Relaxed structures from a DFT study of these cases:
- tricarbonyl(trimethylenemethane)ruthenium adsorbed on a full inhibitor layer of butylphosphonic acid (bound by BuPO3H2 + OH* → PC4H10O3* + H2O; 3.3 per nm²) on amorphous HfO2 with 6.7 OH per nm²
- the reaction [C4H11O3P]* + Ru(tmm)(CO)3 → [C4H11O3P]Ru(tmm)(CO)2* + CO (Ru(tmm)(CO)3 = tricarbonyl(trimethylenemethane)ruthenium) at a full inhibitor layer of butylphosphonic acid (bound by BuPO3H2 + OH* → PC4H10O3* + H2O; 3.3 per nm²) on amorphous HfO2 with 6.7 OH per nm²
- the reaction O-H* + Ru(tmm)(CO)3 → O-Ru(CO)3(tmm·H)* (Ru(tmm)(CO)3 = tricarbonyl(trimethylenemethane)ruthenium) at a full inhibitor layer of butylphosphonic acid (bound by BuPO3H2 + OH* → PC4H10O3* + H2O; 3.3 per nm²) on amorphous HfO2 with 6.7 OH per nm²
- the reaction Ru(tmm)(CO)3 → Ru(tmm)(CO)2* + CO (Ru(tmm)(CO)3 = tricarbonyl(trimethylenemethane)ruthenium) at a full inhibitor layer of butylphosphonic acid (bound by BuPO3H2 + OH* → PC4H10O3* + H2O; 3.3 per nm²) on amorphous HfO2 with 6.7 OH per nm²
- tricarbonyl(trimethylenemethane)ruthenium adsorbed on a full inhibitor layer of butylphosphonic acid (bound by BuPO3H2 + OH* → PC4H10O3* + H2O; 3.3 per nm²), less one molecule per cell, on amorphous HfO2 with 6.7 OH per nm²
- the reaction O-H* + Ru(tmm)(CO)3 → O-Ru(CO)3(tmm·H)* (Ru(tmm)(CO)3 = tricarbonyl(trimethylenemethane)ruthenium) at a full inhibitor layer of butylphosphonic acid (bound by BuPO3H2 + OH* → PC4H10O3* + H2O; 3.3 per nm²), less one molecule per cell, on amorphous HfO2 with 6.7 OH per nm²
- the reaction [C4H10O3P]* + Ru(tmm)(CO)3 → [C4H10O3P]Ru(tmm)(CO)2* + CO (Ru(tmm)(CO)3 = tricarbonyl(trimethylenemethane)ruthenium) at a full inhibitor layer of butylphosphonic acid (bound by BuPO3H2 + OH* → PC4H10O3* + H2O; 3.3 per nm²), less one molecule per cell, on amorphous HfO2 with 6.7 OH per nm²
- the reaction Ru(tmm)(CO)3 → Ru(tmm)(CO)2* + CO (Ru(tmm)(CO)3 = tricarbonyl(trimethylenemethane)ruthenium) at a full inhibitor layer of butylphosphonic acid (bound by BuPO3H2 + OH* → PC4H10O3* + H2O; 3.3 per nm²), less one molecule per cell, on amorphous HfO2 with 6.7 OH per nm²

They can include metastable forms and reference structures, such as a clean host or a free molecule. Learned potentials proposed many of the starting structures, and made any amorphous part.

A slab (C22H56Hf28O73P4Ru), relaxed in r2SCAN+rVV10 with the first 49 atoms held:
184
Lattice="11.0452 0 0 -0.3012 10.8186 0 0 0 32.5" pbc="T T F"
H 3.936 6.808 6
O 4.147 7.473 6.655
H 0.503 1.544 7.021
H 2.618 3.776 7.005
O 1.034 0.885 7.479
O 1.971 3.436 7.627
H 6.892 8.544 7.691
O 1.544 9.102 7.869
O 9.528 8.735 8.066
Hf 3.057 7.979 8.209
H 4.377 10.627 8.22
O 2.018 6.307 8.3
O 4.565 9.685 8.312
O 6.901 8.257 8.61
Hf -0.088 9.996 8.559
O 10.165 4.413 8.75
Hf 2.333 1.742 8.914
O 4.261 1.958 8.916
Hf 1.026 4.792 8.981
H 6.879 6.044 8.958
O 9.872 0.572 9.287
O 6.962 5.309 9.578
O 7.571 2.533 9.751
Hf 8.725 8.243 9.782
O 1.72 0.124 9.932
Hf 5.617 9.168 10.042
O 1.548 3.061 10.13
Hf 8.717 4.309 10.109
O 3.958 7.954 10.117
Hf 5.618 2.347 10.356
O 9.403 6.454 10.389
O 10.53 9.066 10.431
O 5.564 0.263 10.567
Hf 8.797 1.012 10.78
O 7.66 9.826 10.836
O 0.983 5.385 10.872
O 5.046 4.194 10.951
O 6.887 7.56 10.973
O 9.74 2.813 11.216
Hf 6.206 5.764 11.69
O 1.466 8.172 11.661
Hf 0.733 10.249 11.7
Hf -0.152 6.857 11.828
Hf 0.517 3.438 11.92
O 7.726 4.499 11.956
O 4.279 2.079 12.061
O 6.846 1.814 12.203
Hf 3.387 7.977 12.179
O 5.192 9.052 12.168
O 9.929 0.153 12.274
O 0.969 1.448 12.3
O 4.207 6.09 12.381
O 10.339 5.022 12.632
O 2.816 10.144 12.576
Hf 5.155 0.302 12.676
Hf 7.395 8.696 12.723
Hf 4.019 4.007 12.769
O 9.406 8.084 12.762
O 2.139 3.745 13.189
O 6.741 6.88 13.407
O 6.693 10.442 13.485
Hf 7.425 3.073 13.659
O 0.438 9.88 13.692
O 0.379 6.871 13.914
Hf 10.807 1.056 13.959
O 5.591 4.024 14.018
O 8.867 1.752 14.247
O -0.015 3.117 14.186
O 3.102 8.033 14.241
O 8.179 4.864 14.513
O 4.402 0.241 14.573
Hf 10.201 5.06 14.658
Hf 10.18 8.565 14.714
Hf 2.245 10.087 14.737
O 7.957 8.737 14.807
O 1.625 1.125 14.999
H 4.763 6.961 15.011
Hf 7.928 0.121 15.137
O 6.562 1.725 15.098
O 3.255 5.055 15.062
Hf 1.848 3.305 15.275
Hf 7.421 6.681 15.327
Hf 1.924 6.8 15.379
O 9.663 10.525 15.413
O 5.345 6.537 15.662
O 9.512 6.81 15.662
O 0.865 5.082 15.766
O 0.961 8.611 15.785
O 3.73 2.711 15.89
Hf 4.931 4.473 16.12
Hf 4.966 1.136 16.338
O 9.544 3.925 16.492
H 7.735 4.493 16.663
O 6.969 5.095 16.744
O 3.158 10.317 16.719
O 6.331 10.572 16.734
H 10.052 0.872 16.88
O 0.728 2.796 17.045
O 5.807 2.85 17.244
H 6.342 9.698 17.155
H 6.765 2.827 17.295
O 2.58 6.924 17.293
H 9.803 6.998 17.303
O 7.4 7.811 17.267
O 9.59 1.562 17.407
P 10.313 2.999 17.422
H 1.187 0.396 17.608
O 4.105 5.013 17.914
H 7.151 5.544 18.323
O 9.661 7.243 18.259
P 3.006 10.522 18.286
O 4.319 0.894 18.426
P 3.494 6.342 18.373
P 8.116 7.397 18.539
C 1.626 0.253 18.599
O 4.673 7.308 18.658
H 4.261 8.24 18.849
H 1.698 1.251 19.038
C 10.059 3.606 19.08
H 8.989 3.842 19.144
H 10.571 4.576 19.118
O 7.565 6.038 19.086
H 0.458 9.141 19.06
O 3.357 9.325 19.099
H 6.368 3.584 19.201
H 7.474 1.287 19.263
H 10.468 10.521 19.385
H 8.221 9.526 19.533
C 0.455 10.159 19.466
H 1.992 5.183 19.8
H 1.756 6.935 19.809
C 2.513 6.144 19.86
C 8.032 8.516 19.91
H 9.911 1.765 20.177
H 0.474 2.482 20.214
C 10.453 2.713 20.249
C 6.138 3.441 20.243
C 7.168 1.23 20.304
H 6.051 9.194 20.428
H 8.913 8.249 20.499
Ru 4.953 1.53 20.595
H 6.275 7.47 20.626
H 5.756 4.306 20.77
C 6.76 8.437 20.769
H 7.598 0.424 20.886
C 0.876 10.151 20.931
C 6.779 2.42 20.989
H 1.857 9.686 21.011
C 3.39 2.428 21.078
H 3.903 7.184 21.133
H 4.018 5.432 21.235
C 3.311 6.264 21.159
H 1.29 0.367 21.275
O 2.497 3.051 21.47
H -0.215 8.379 21.54
C 4.203 10.743 21.453
C 10.126 3.379 21.582
H 9.086 3.724 21.561
H 10.748 4.275 21.696
C -0.101 9.425 21.841
H 9.956 9.893 21.818
O 3.996 9.87 22.18
C 6.148 2.169 22.264
H 1.739 7.143 22.319
C 7.064 8.613 22.257
H 1.801 5.388 22.419
C 2.421 6.289 22.394
H 8.746 7.216 22.362
H 7.654 9.524 22.417
H 9.698 1.559 22.668
H 7.18 6.509 22.749
H 0.328 2.105 22.816
C 10.336 2.443 22.762
H 5.751 3.014 22.814
H 6.121 8.763 22.785
H 6.518 1.354 22.875
C 7.789 7.412 22.853
H 0.243 9.431 22.876
H 10.093 2.931 23.707
C 3.239 6.395 23.673
H 3.85 7.301 23.667
H 3.91 5.538 23.776
H 7.996 7.559 23.914
H 2.601 6.426 24.557

A slab (C23H56Hf28O74P4Ru), relaxed in r2SCAN+rVV10 with the first 49 atoms held:
186
Lattice="11.0452 0 0 -0.3012 10.8186 0 0 0 32.5" pbc="T T F"
H 3.936 6.808 6
O 4.147 7.473 6.655
H 0.503 1.544 7.021
H 2.618 3.776 7.005
O 1.034 0.885 7.479
O 1.971 3.436 7.627
H 6.892 8.544 7.691
O 1.544 9.102 7.869
O 9.528 8.735 8.066
Hf 3.057 7.979 8.209
H 4.377 10.627 8.22
O 2.018 6.307 8.3
O 4.565 9.685 8.312
O 6.901 8.257 8.61
Hf -0.088 9.996 8.559
O 10.165 4.413 8.75
Hf 2.333 1.742 8.914
O 4.261 1.958 8.916
Hf 1.026 4.792 8.981
H 6.879 6.044 8.958
O 9.872 0.572 9.287
O 6.962 5.309 9.578
O 7.571 2.533 9.751
Hf 8.725 8.243 9.782
O 1.72 0.124 9.932
Hf 5.617 9.168 10.042
O 1.548 3.061 10.13
Hf 8.717 4.309 10.109
O 3.958 7.954 10.117
Hf 5.618 2.347 10.356
O 9.403 6.454 10.389
O 10.53 9.066 10.431
O 5.564 0.263 10.567
Hf 8.797 1.012 10.78
O 7.66 9.826 10.836
O 0.983 5.385 10.872
O 5.046 4.194 10.951
O 6.887 7.56 10.973
O 9.74 2.813 11.216
Hf 6.206 5.764 11.69
O 1.466 8.172 11.661
Hf 0.733 10.249 11.7
Hf -0.152 6.857 11.828
Hf 0.517 3.438 11.92
O 7.726 4.499 11.956
O 4.279 2.079 12.061
O 6.846 1.814 12.203
Hf 3.387 7.977 12.179
O 5.192 9.052 12.168
O 9.93 0.16 12.268
O 0.961 1.445 12.31
O 4.205 6.1 12.364
O 10.345 5.017 12.622
O 2.83 10.148 12.56
Hf 5.139 0.305 12.684
Hf 4.003 4.015 12.728
Hf 7.382 8.692 12.739
O 9.396 8.09 12.759
O 2.139 3.715 13.184
O 6.768 6.849 13.4
O 6.696 10.467 13.506
Hf 7.429 3.071 13.669
O 0.441 9.885 13.694
O 0.394 6.862 13.898
Hf 10.778 1.048 13.975
O 5.593 4.034 13.956
O -0.016 3.111 14.211
O 3.105 8.051 14.241
O 8.831 1.739 14.254
O 8.232 4.828 14.505
O 4.377 0.355 14.565
Hf 10.257 5.072 14.65
Hf 10.154 8.57 14.705
Hf 2.269 10.116 14.69
O 7.917 8.681 14.83
O 1.64 1.144 14.996
O 3.287 5.092 14.957
H 4.817 7.054 14.976
Hf 7.877 0.117 15.182
O 6.589 1.836 15.348
Hf 1.885 3.264 15.26
Hf 7.457 6.62 15.324
O 9.602 10.497 15.344
Hf 1.916 6.848 15.393
O 5.369 6.59 15.624
O 9.535 6.804 15.643
O 0.943 5.074 15.728
O 0.917 8.585 15.787
O 3.827 2.768 15.982
Hf 4.883 4.521 15.972
O 6.01 10.253 16.407
Hf 4.922 1.063 16.503
H 7.646 4.239 16.481
O 9.664 4.108 16.575
O 6.894 4.841 16.622
O 3.095 10.12 16.626
H 5.897 9.344 16.717
O 0.821 2.816 17.03
O 2.593 6.831 17.32
H 9.843 6.854 17.344
O 7.444 7.549 17.332
P 10.509 3.297 17.532
H 0.443 10.143 17.544
O 9.617 1.994 17.797
H 7 2.157 17.823
H 10.133 1.184 17.91
O 4.334 5.099 17.854
O 6.114 1.855 18.051
H 7.157 5.194 18.133
P 2.718 10.42 18.146
O 8.313 10.421 18.084
O 3.724 0.966 18.248
H 1.086 0.887 18.312
P 3.663 6.398 18.329
O 9.684 6.987 18.315
C 0.944 10.627 18.388
O 4.736 7.507 18.478
P 8.129 7.032 18.582
C 7.315 10.213 18.593
H 4.213 8.388 18.736
H 0.29 5.012 18.882
O 7.581 5.615 18.941
O 3.227 9.343 19.047
C 10.695 4.147 19.083
H 9.713 4.555 19.331
H 0.518 8.977 19.711
C 0.425 10.069 19.719
H 10.395 10.284 19.774
H 2.391 5.173 19.902
C 2.919 6.13 19.928
H 1.226 3.021 20.04
H 8.103 3.594 20.016
H 8.94 1.286 20.103
H 2.185 6.931 20.055
C 7.995 7.888 20.139
H 8.509 8.846 20.078
C 0.187 3.299 20.232
H 10.664 2.366 20.304
H 6.934 8.079 20.324
Ru 6.092 1.614 20.417
C 4.425 2.452 20.551
O 3.419 2.97 20.782
C 7.435 3.365 20.832
C 5.212 10.682 20.771
H 1.451 0.907 20.892
C 8.241 1.084 20.904
H 4.712 5.378 20.859
H 4.476 7.114 21.035
H 2.134 10.281 21.007
C 1.101 10.635 20.965
C 3.96 6.15 21.054
H 9.691 6.927 21.076
H 6.935 4.21 21.29
H 8.177 6.067 21.305
C 8.622 7.065 21.274
O 5.037 9.652 21.264
H 8.362 0.142 21.428
H 0.664 4.953 21.523
C 7.673 2.191 21.602
C 0.071 4.032 21.564
H 10.074 4.342 21.702
H 1.485 7.043 22.187
C 0.364 10.241 22.237
H 10.396 10.652 22.245
H 0.284 9.153 22.323
C 3.348 5.942 22.437
C 6.6 1.841 22.495
H 2.857 4.965 22.479
H 1.536 2.831 22.624
C 8.435 7.747 22.623
H 8.855 8.757 22.581
C 0.507 3.178 22.745
H 2.836 8.028 22.743
H 10.912 2.297 22.837
C 2.37 7.043 22.829
H 7.364 7.865 22.82
H 6.668 0.912 23.05
H 6.063 2.64 22.994
H 0.878 10.606 23.128
H 4.163 5.908 23.167
H 10.169 6.851 23.567
H 0.445 3.736 23.681
C 9.096 6.959 23.746
H 8.672 5.954 23.82
H 2.023 6.919 23.856
H 8.966 7.451 24.71

A slab (C16H50Hf28O71P4), relaxed in r2SCAN+rVV10 with the first 49 atoms held:
169
Lattice="11.0452 0 0 -0.3012 10.8186 0 0 0 32.5" pbc="T T F"
H 3.936 6.808 6
O 4.147 7.473 6.655
H 0.503 1.544 7.021
H 2.618 3.776 7.005
O 1.034 0.885 7.479
O 1.971 3.436 7.627
H 6.892 8.544 7.691
O 1.544 9.102 7.869
O 9.528 8.735 8.066
Hf 3.057 7.979 8.209
H 4.377 10.627 8.22
O 2.018 6.307 8.3
O 4.565 9.685 8.312
O 6.901 8.257 8.61
Hf -0.088 9.996 8.559
O 10.165 4.413 8.75
Hf 2.333 1.742 8.914
O 4.261 1.958 8.916
Hf 1.026 4.792 8.981
H 6.879 6.044 8.958
O 9.872 0.572 9.287
O 6.962 5.309 9.578
O 7.571 2.533 9.751
Hf 8.725 8.243 9.782
O 1.72 0.124 9.932
Hf 5.617 9.168 10.042
O 1.548 3.061 10.13
Hf 8.717 4.309 10.109
O 3.958 7.954 10.117
Hf 5.618 2.347 10.356
O 9.403 6.454 10.389
O 10.53 9.066 10.431
O 5.564 0.263 10.567
Hf 8.797 1.012 10.78
O 7.66 9.826 10.836
O 0.983 5.385 10.872
O 5.046 4.194 10.951
O 6.887 7.56 10.973
O 9.74 2.813 11.216
Hf 6.206 5.764 11.69
O 1.466 8.172 11.661
Hf 0.733 10.249 11.7
Hf -0.152 6.857 11.828
Hf 0.517 3.438 11.92
O 7.726 4.499 11.956
O 4.279 2.079 12.061
O 6.846 1.814 12.203
Hf 3.387 7.977 12.179
O 5.192 9.052 12.168
O 9.933 0.153 12.272
O 0.973 1.45 12.305
O 4.206 6.094 12.374
O 10.343 5.023 12.637
O 2.816 10.142 12.571
Hf 5.152 0.303 12.673
Hf 7.395 8.701 12.724
Hf 4.017 4.008 12.763
O 9.406 8.079 12.763
O 2.135 3.756 13.186
O 6.741 6.885 13.402
O 6.688 10.447 13.493
Hf 7.433 3.078 13.655
O 0.437 9.88 13.694
O 0.379 6.867 13.929
Hf 10.813 1.054 13.962
O 5.611 4.066 13.979
O 8.874 1.754 14.24
O -0.008 3.119 14.193
O 3.086 8.031 14.243
O 8.186 4.873 14.517
O 4.396 0.256 14.56
Hf 10.207 5.065 14.665
Hf 10.177 8.566 14.716
Hf 2.251 10.083 14.731
O 7.958 8.739 14.803
O 1.628 1.124 15.013
H 4.767 6.967 14.992
Hf 7.92 0.142 15.138
O 6.572 1.766 15.11
O 3.249 5.091 15.05
Hf 1.854 3.313 15.264
Hf 7.422 6.685 15.317
Hf 1.921 6.805 15.409
O 9.656 10.528 15.415
O 5.346 6.555 15.652
O 9.51 6.815 15.689
O 3.766 2.733 15.759
O 0.867 5.081 15.783
O 0.944 8.612 15.793
Hf 4.949 4.48 16.073
Hf 4.942 1.155 16.33
O 9.556 3.885 16.467
H 7.712 4.484 16.673
O 3.202 10.181 16.675
O 6.312 10.6 16.73
O 6.968 5.111 16.757
H 10.089 0.843 16.854
O 0.759 2.8 17.077
H 6.281 9.712 17.119
O 7.336 7.831 17.235
O 5.727 2.885 17.285
H 9.747 7.041 17.34
O 9.644 1.524 17.413
P 10.329 2.975 17.403
O 2.508 6.94 17.381
H 6.637 2.893 17.585
O 4.057 4.988 17.819
H 0.814 9.929 17.952
P 3.074 10.467 18.23
H 1.329 0.825 18.329
O 4.132 0.99 18.287
O 9.578 7.296 18.294
H 7.082 5.606 18.375
P 3.42 6.25 18.397
P 8.029 7.466 18.526
C 1.329 10.633 18.618
O 4.552 7.189 18.855
H 4.211 8.196 18.939
H 8.917 3.597 19.14
C 10.009 3.584 19.052
H 10.318 4.636 19.054
O 7.466 6.134 19.131
O 3.692 9.422 19.108
H 8.258 9.637 19.36
H 1.646 5.114 19.487
C 2.499 5.706 19.833
C 7.859 8.707 19.782
H 6.784 8.849 19.936
H 10.352 1.756 20.132
H 0.687 2.84 20.076
C 0.991 10.331 20.079
C 10.645 2.81 20.197
H 3.787 4.022 20.186
H -0.088 10.476 20.22
H 2.105 6.592 20.343
H 1.188 9.273 20.278
C 3.413 4.884 20.749
H 1.984 1.416 20.815
H 9.622 8.146 20.899
H 3.117 0.105 21.04
H 4.29 5.485 21.009
C 2.055 0.36 21.092
C 8.565 8.354 21.094
H 8.179 3.9 21.208
H 8.13 7.436 21.501
C 10.261 3.358 21.571
H 10.591 4.401 21.648
H 8.938 10.374 21.722
H 8.405 2.242 21.771
H 1.879 3.772 21.765
C 8.769 3.268 21.875
C 2.739 4.397 22.024
C 8.453 9.475 22.121
H 10.822 2.805 22.331
H 7.398 9.733 22.263
H 4.071 2.724 22.361
C 1.542 0.161 22.51
H 0.484 0.427 22.588
H 2.338 5.25 22.585
H 1.337 9.936 22.817
C 3.702 3.604 22.897
H 8.559 3.592 22.895
H 2.093 0.77 23.23
H 4.569 4.21 23.17
H 10.131 8.821 23.327
C 9.081 9.094 23.454
H 3.226 3.264 23.819
H 8.566 8.237 23.895
H 9.036 9.918 24.168

A slab (C23H56Hf28O74P4Ru), relaxed in r2SCAN+rVV10 with the first 49 atoms held:
186
Lattice="11.0452 0 0 -0.3012 10.8186 0 0 0 32.5" pbc="T T F"
H 3.936 6.808 6
O 4.147 7.473 6.655
H 0.503 1.544 7.021
H 2.618 3.776 7.005
O 1.034 0.885 7.479
O 1.971 3.436 7.627
H 6.892 8.544 7.691
O 1.544 9.102 7.869
O 9.528 8.735 8.066
Hf 3.057 7.979 8.209
H 4.377 10.627 8.22
O 2.018 6.307 8.3
O 4.565 9.685 8.312
O 6.901 8.257 8.61
Hf -0.088 9.996 8.559
O 10.165 4.413 8.75
Hf 2.333 1.742 8.914
O 4.261 1.958 8.916
Hf 1.026 4.792 8.981
H 6.879 6.044 8.958
O 9.872 0.572 9.287
O 6.962 5.309 9.578
O 7.571 2.533 9.751
Hf 8.725 8.243 9.782
O 1.72 0.124 9.932
Hf 5.617 9.168 10.042
O 1.548 3.061 10.13
Hf 8.717 4.309 10.109
O 3.958 7.954 10.117
Hf 5.618 2.347 10.356
O 9.403 6.454 10.389
O 10.53 9.066 10.431
O 5.564 0.263 10.567
Hf 8.797 1.012 10.78
O 7.66 9.826 10.836
O 0.983 5.385 10.872
O 5.046 4.194 10.951
O 6.887 7.56 10.973
O 9.74 2.813 11.216
Hf 6.206 5.764 11.69
O 1.466 8.172 11.661
Hf 0.733 10.249 11.7
Hf -0.152 6.857 11.828
Hf 0.517 3.438 11.92
O 7.726 4.499 11.956
O 4.279 2.079 12.061
O 6.846 1.814 12.203
Hf 3.387 7.977 12.179
O 5.192 9.052 12.168
O 9.941 0.152 12.263
O 0.979 1.45 12.302
O 4.208 6.089 12.382
O 10.334 5.019 12.62
O 2.821 10.149 12.57
Hf 5.148 0.3 12.674
Hf 7.382 8.693 12.746
Hf 4.031 4.001 12.78
O 9.394 8.083 12.767
O 2.137 3.785 13.182
O 6.737 6.873 13.421
O 6.686 10.453 13.526
Hf 7.43 3.087 13.657
O 0.437 9.872 13.686
Hf 10.804 1.045 13.949
O 0.392 6.859 13.896
O 5.606 4.033 14.022
O 8.858 1.74 14.234
O -0.011 3.111 14.161
O 3.098 8.043 14.224
O 8.2 4.867 14.486
O 4.408 0.281 14.565
Hf 10.217 5.053 14.643
Hf 10.177 8.555 14.711
Hf 2.26 10.096 14.71
O 7.942 8.714 14.841
O 1.621 1.108 14.989
O 3.261 5.074 15.098
H 4.795 6.952 15.109
Hf 7.93 0.134 15.17
O 6.599 1.811 15.225
Hf 1.843 3.303 15.238
Hf 7.435 6.633 15.34
Hf 1.939 6.799 15.355
O 9.656 10.51 15.401
O 9.533 6.786 15.639
O 3.732 2.691 15.712
O 5.388 6.521 15.741
O 0.87 5.086 15.787
O 0.939 8.6 15.775
Hf 4.924 4.406 16.168
Hf 4.998 1.184 16.355
O 9.545 3.889 16.443
H 7.656 4.278 16.642
O 6.961 4.961 16.699
O 3.187 10.203 16.68
O 6.289 10.53 16.722
H 10.071 0.82 16.845
O 0.707 2.731 16.985
H 6.261 9.638 17.099
H 9.896 6.744 17.213
O 2.768 7.158 17.178
O 9.576 1.508 17.347
P 10.291 2.946 17.364
O 7.57 7.678 17.378
O 5.47 2.858 17.5
H 0.718 10.28 17.585
O 4.063 5.138 17.913
H 7.215 5.341 18.196
O 9.819 6.853 18.207
P 2.942 10.4 18.213
H 1.356 1.026 18.296
P 3.528 6.507 18.325
O 4.2 0.817 18.366
C 1.201 10.772 18.438
P 8.305 7.103 18.574
O 4.759 7.349 18.776
H 6.853 0.944 18.866
C 10.074 3.543 19.028
O 7.642 5.756 19.015
H 4.373 8.276 18.978
H 9.049 3.916 19.085
H 10.704 4.437 19.083
O 3.344 9.314 19.144
C 3.038 3.209 19.264
O 1.954 3.54 19.369
H 1.51 5.839 19.376
Ru 4.847 2.486 19.504
H 7.549 2.324 19.741
C 2.354 6.463 19.677
H 1.988 7.493 19.674
C 0.579 10.264 19.74
H 10.56 10.526 19.72
C 6.786 1.547 19.776
H 8.128 9.113 19.836
H 0.624 9.17 19.754
H 0.18 1.944 19.894
C 8.418 8.084 20.072
H 6.07 9.635 20.146
H 9.522 1.871 20.25
C 10.367 2.559 20.154
H 9.486 8.117 20.306
C 5.534 3.959 20.392
H 4.704 10.465 20.794
H 1.643 1.076 20.928
C 6.864 0.722 21
C 5.761 10.274 20.978
C 1.209 10.811 21.015
O 5.917 4.797 21.07
C 2.856 6.121 21.075
H 6.557 7.624 21.056
H 2.21 10.386 21.132
C 4.324 1.97 21.218
H 3.091 5.056 21.159
H 9.737 5.191 21.153
H 3.787 6.659 21.278
C 7.624 7.545 21.268
H 7.823 6.48 21.387
C 10.638 3.244 21.495
H 0.603 3.669 21.485
H 8.612 4.006 21.795
C 9.649 4.348 21.842
H 0.85 6.045 21.84
H 5.851 9.717 21.909
H 10.707 0.103 22.145
C 7.542 1.086 22.097
H 8.109 2.008 22.134
C 1.812 6.486 22.125
H 1.666 7.573 22.106
C 0.367 10.506 22.245
O 3.994 1.746 22.291
H 10.637 2.483 22.281
H 8.173 9.337 22.335
H 0.261 9.429 22.385
H 10.053 7.558 22.545
C 7.998 8.281 22.558
H 9.831 4.727 22.848
H 7.517 0.487 22.999
H 1.118 0.097 23.152
C 9.222 7.686 23.244
H 7.153 8.25 23.253
C 2.19 6.032 23.526
H 2.289 4.944 23.569
H 8.992 6.702 23.657
H 3.146 6.463 23.834
H 9.574 8.321 24.059
H 1.437 6.329 24.258

A slab (C23H56Hf28O74P4Ru), relaxed in r2SCAN+rVV10 with the first 49 atoms held:
186
Lattice="11.0452 0 0 -0.3012 10.8186 0 0 0 32.5" pbc="T T F"
H 3.936 6.808 6
O 4.147 7.473 6.655
H 0.503 1.544 7.021
H 2.618 3.776 7.005
O 1.034 0.885 7.479
O 1.971 3.436 7.627
H 6.892 8.544 7.691
O 1.544 9.102 7.869
O 9.528 8.735 8.066
Hf 3.057 7.979 8.209
H 4.377 10.627 8.22
O 2.018 6.307 8.3
O 4.565 9.685 8.312
O 6.901 8.257 8.61
Hf -0.088 9.996 8.559
O 10.165 4.413 8.75
Hf 2.333 1.742 8.914
O 4.261 1.958 8.916
Hf 1.026 4.792 8.981
H 6.879 6.044 8.958
O 9.872 0.572 9.287
O 6.962 5.309 9.578
O 7.571 2.533 9.751
Hf 8.725 8.243 9.782
O 1.72 0.124 9.932
Hf 5.617 9.168 10.042
O 1.548 3.061 10.13
Hf 8.717 4.309 10.109
O 3.958 7.954 10.117
Hf 5.618 2.347 10.356
O 9.403 6.454 10.389
O 10.53 9.066 10.431
O 5.564 0.263 10.567
Hf 8.797 1.012 10.78
O 7.66 9.826 10.836
O 0.983 5.385 10.872
O 5.046 4.194 10.951
O 6.887 7.56 10.973
O 9.74 2.813 11.216
Hf 6.206 5.764 11.69
O 1.466 8.172 11.661
Hf 0.733 10.249 11.7
Hf -0.152 6.857 11.828
Hf 0.517 3.438 11.92
O 7.726 4.499 11.956
O 4.279 2.079 12.061
O 6.846 1.814 12.203
Hf 3.387 7.977 12.179
O 5.192 9.052 12.168
O 9.942 0.144 12.259
O 0.972 1.452 12.283
O 4.211 6.094 12.381
O 10.349 5.03 12.648
O 2.825 10.159 12.587
Hf 5.13 0.289 12.689
Hf 7.394 8.698 12.729
Hf 4.022 4.005 12.757
O 9.407 8.088 12.76
O 2.141 3.754 13.171
O 6.764 6.871 13.4
O 6.691 10.453 13.49
Hf 7.443 3.085 13.642
O 0.452 9.875 13.689
Hf 10.813 1.056 13.933
O 0.388 6.875 13.92
O 5.601 4.029 13.995
O 8.874 1.75 14.213
O -0.009 3.116 14.178
O 3.105 8.036 14.236
O 8.202 4.841 14.505
O 4.431 0.172 14.634
Hf 10.213 5.065 14.685
Hf 10.18 8.536 14.717
O 7.958 8.736 14.82
Hf 2.224 10.11 14.77
O 1.632 1.139 14.944
H 4.773 6.917 14.944
O 3.254 5.048 15.05
Hf 7.958 0.125 15.123
O 6.59 1.79 15.155
Hf 1.861 3.296 15.24
Hf 7.439 6.652 15.319
Hf 1.935 6.808 15.37
O 9.683 10.51 15.376
O 5.344 6.503 15.608
O 9.493 6.807 15.641
O 3.753 2.687 15.827
O 0.888 5.079 15.78
O 0.976 8.618 15.787
Hf 4.924 4.455 16.078
Hf 5.068 1.15 16.353
O 9.573 3.887 16.531
H 7.657 4.332 16.647
O 6.352 10.501 16.648
H 10.12 0.77 16.723
O 6.963 5.018 16.671
O 2.907 10.576 16.86
O 0.764 2.747 16.997
H 6.366 9.631 17.076
O 9.649 1.449 17.267
O 2.661 6.991 17.257
O 7.145 7.696 17.273
O 5.748 2.883 17.377
P 10.339 2.889 17.376
H 9.522 8.956 17.636
O 4.203 5.107 17.9
H 6.873 5.339 18.109
H 5.459 2.912 18.295
O 4.786 0.656 18.421
P 3.353 6.278 18.425
P 3.115 10.801 18.385
H 2.323 2.039 18.539
H 9.564 6.693 18.537
H 0.505 9.756 18.556
P 7.366 7.288 18.713
H 0.584 8.043 18.712
C 9.641 8.836 18.717
H 1.222 0.739 18.907
H 7.999 3.527 18.928
O 6.944 5.825 19.014
C 2.229 1.108 19.104
C 10.142 3.282 19.106
H 1.113 6.007 19.107
C 9.071 7.484 19.12
H 3.531 8.639 19.105
C 0.061 8.924 19.098
H 10.441 4.329 19.226
H 2.004 4.505 19.248
O 4.157 7.312 19.212
O 3.016 9.525 19.229
H 9.076 9.651 19.186
C 2.053 5.577 19.467
H 8.49 1.997 19.621
C 8.714 3.067 19.616
H 5.508 7.827 19.561
H 10.851 2.678 19.68
O 6.477 8.174 19.678
H 9.225 7.259 20.176
H 3.589 3.16 20.348
C 2.429 1.364 20.606
C 0.271 9.075 20.598
H 4.554 1.735 20.665
C 3.628 2.242 20.95
H 6.376 3.921 20.866
H 1.327 9.068 20.857
H 1.521 1.851 20.98
C 8.518 3.648 21.008
H 8.744 4.72 20.986
C 2.193 5.831 20.965
H -0.156 10.013 20.96
H 2.499 0.415 21.146
H 2.277 6.908 21.139
H -0.206 8.268 21.162
H 3.122 5.385 21.339
H 0.079 5.701 21.339
H 4.258 9.763 21.262
C 7.103 3.439 21.525
O 8.974 0.344 21.635
H 6.862 2.373 21.578
H 0.943 4.204 21.62
C 8.01 10.217 21.646
H 9.238 3.192 21.696
C 1.008 5.291 21.755
H 4.391 7.348 21.88
Ru 6.854 8.758 21.901
C 4.96 9.965 22.063
H 5.428 0.187 22.309
C 3.655 2.593 22.43
C 8.167 7.51 22.392
H 6.981 3.862 22.524
H 2.741 3.112 22.727
H 4.502 3.236 22.674
C 5.073 7.618 22.678
O 8.949 6.783 22.832
H 3.732 1.691 23.044
C 5.171 8.982 23.073
C 1.094 5.637 23.233
H 1.084 6.721 23.373
H 5.311 6.843 23.397
H 2.019 5.255 23.673
H 0.253 5.223 23.791
C 2.006 9.677 23.779
C 6.312 9.263 23.915
H 6.508 10.294 24.188
H 6.602 8.526 24.655
O 2.335 9.972 24.815
